Relaxed structures from a DFT study of interstitial N next to interstitial N in AlN (P63mc)

They can include metastable forms, forms that only their symmetry keeps from distorting, and reference structures, such as a clean host or a free molecule. Many lattices were held, and may come from another functional. Learned potentials proposed many of the starting structures, and made any amorphous part.

A supercell with the defect (80 Al and 82 N atoms, charge +2), relaxed in r2SCAN:
162
Lattice="-12.4285 0 0 6.2142 -5.3817 9.9579 -1.5536 13.4542 0" pbc="T T T"
Al -12.436 1.775 0.003
Al -6.217 1.787 0.006
Al -3.11 1.795 0.004
Al -10.879 9.865 0.001
Al -7.76 9.871 0.003
Al -9.319 12.546 0.005
Al -12.435 12.553 0.003
Al -6.218 12.561 0.007
N -10.776 4.232 1.816
N -9.077 7.206 1.817
N -10.882 -0.922 1.901
N -7.754 -0.938 1.9
N -4.668 -0.889 1.902
N -1.585 -0.872 1.892
N -9.283 1.673 1.883
N -6.216 1.788 1.906
N -3.114 1.801 1.9
N -0.005 1.772 1.904
N -7.795 4.496 1.915
N -4.658 4.487 1.904
N -1.537 4.499 1.91
N -6.134 7.205 1.867
N -3.159 7.208 1.877
N -0.265 7.338 1.934
N -10.888 9.836 1.91
N -7.764 9.868 1.901
N -4.676 9.895 1.893
N -1.624 9.93 1.882
Al -10.131 5.834 2.27
Al -7.731 0.834 2.499
Al -10.876 0.865 2.486
Al -4.659 0.897 2.499
Al -1.569 0.906 2.492
Al -9.235 3.389 2.499
Al -6.199 3.571 2.498
Al -3.109 3.575 2.495
Al 0.016 3.561 2.476
Al -1.748 6.247 2.524
Al -7.58 6.297 2.498
Al -4.658 6.278 2.486
Al -9.303 8.962 2.478
Al -6.206 8.985 2.483
Al -3.145 8.997 2.487
Al -0.087 9.175 2.527
Al -7.756 11.649 2.497
Al -10.867 11.658 2.491
Al -4.675 11.678 2.495
Al -1.596 11.712 2.483
N -11.679 6.742 2.582
N 0.846 6.693 3.858
N -10.438 6.019 4.194
N -9.323 -1.798 4.389
N -6.212 -1.808 4.398
N -3.118 -1.784 4.397
N -0.031 -1.739 4.378
N -7.74 0.862 4.399
N -4.655 0.892 4.402
N -1.562 0.921 4.392
N 1.561 0.896 4.387
N -9.254 3.501 4.388
N -6.194 3.564 4.393
N -3.101 3.588 4.394
N 0.02 3.615 4.375
N -7.685 6.255 4.387
N -4.684 6.267 4.381
N -1.689 6.288 4.4
N -9.345 8.938 4.38
N -6.225 8.962 4.385
N -3.134 8.983 4.393
N -0.089 9.1 4.403
Al -7.763 -0.92 4.988
Al -4.668 -0.896 4.995
Al -1.576 -0.866 4.98
Al 1.547 -0.897 4.978
Al -9.29 1.727 4.997
Al -6.202 1.775 4.997
Al -3.114 1.797 4.993
Al 0.001 1.791 4.968
Al 1.624 4.318 5.01
Al -7.729 4.455 4.987
Al -4.656 4.478 4.984
Al -1.559 4.485 4.989
Al -9.16 7.194 5.013
Al -6.185 7.182 5.004
Al -3.21 7.197 5.006
Al -7.773 9.862 4.976
Al -4.688 9.882 4.982
Al 1.542 9.876 4.994
Al -1.639 9.967 5.003
Al -0.379 7.403 5.075
N -6.224 -3.602 6.871
N -3.116 -3.596 6.875
N -0.017 -3.58 6.888
N 3.101 -3.593 6.882
N -7.772 -0.907 6.885
N -4.664 -0.9 6.906
N -1.553 -0.896 6.871
N 1.55 -0.905 6.875
N -6.207 1.786 6.911
N -3.11 1.793 6.903
N 0.009 1.801 6.862
N 3.115 1.783 6.887
N -7.765 4.481 6.88
N -4.662 4.487 6.882
N -1.549 4.488 6.876
N 1.562 4.48 6.865
N -9.321 7.169 6.868
N -6.214 7.174 6.891
N -3.119 7.177 6.89
N -0.019 7.188 6.86
Al -1.538 0.893 7.448
Al -6.225 -1.81 7.463
Al -3.095 -1.805 7.454
Al -0.004 -1.784 7.48
Al 3.102 -1.795 7.474
Al -7.768 0.882 7.473
Al -4.654 0.889 7.496
Al 1.554 0.888 7.459
Al -6.212 3.59 7.471
Al -3.108 3.596 7.464
Al -0.001 3.586 7.467
Al 3.118 3.578 7.475
Al -7.763 6.273 7.48
Al -4.669 6.274 7.489
Al -1.575 6.267 7.491
Al 1.549 6.278 7.453
Al -6.221 8.968 7.475
Al -3.119 8.971 7.481
Al -0.007 8.998 7.494
Al 3.1 8.971 7.475
N -3.076 -1.826 9.344
N -1.52 0.883 9.337
N 1.541 6.285 9.345
N -4.665 -4.49 9.371
N -1.543 -4.503 9.368
N 1.551 -4.484 9.374
N 4.651 -4.485 9.365
N -6.231 -1.813 9.361
N 0.005 -1.799 9.381
N 3.107 -1.794 9.374
N 1.559 0.888 9.351
N 4.656 0.896 9.379
N -6.227 3.596 9.379
N -3.107 3.606 9.36
N 0 3.592 9.359
N 3.097 3.593 9.364
N -7.78 6.289 9.366
N -4.665 6.273 9.382
N -1.55 6.278 9.37
N -4.65 0.886 9.461
Al -3.096 -3.623 9.945
Al -4.65 -0.982 9.89
Al -1.547 -0.903 9.938
Al -6.239 1.808 9.902
Al -3.039 1.82 9.891
Al 0.023 1.798 9.93
Al 3.089 1.801 9.938
Al 4.636 4.505 9.947
Al 1.556 -0.898 9.956
Al 4.658 -0.903 9.954
Al 1.544 4.497 9.953
Al 3.09 7.182 9.954
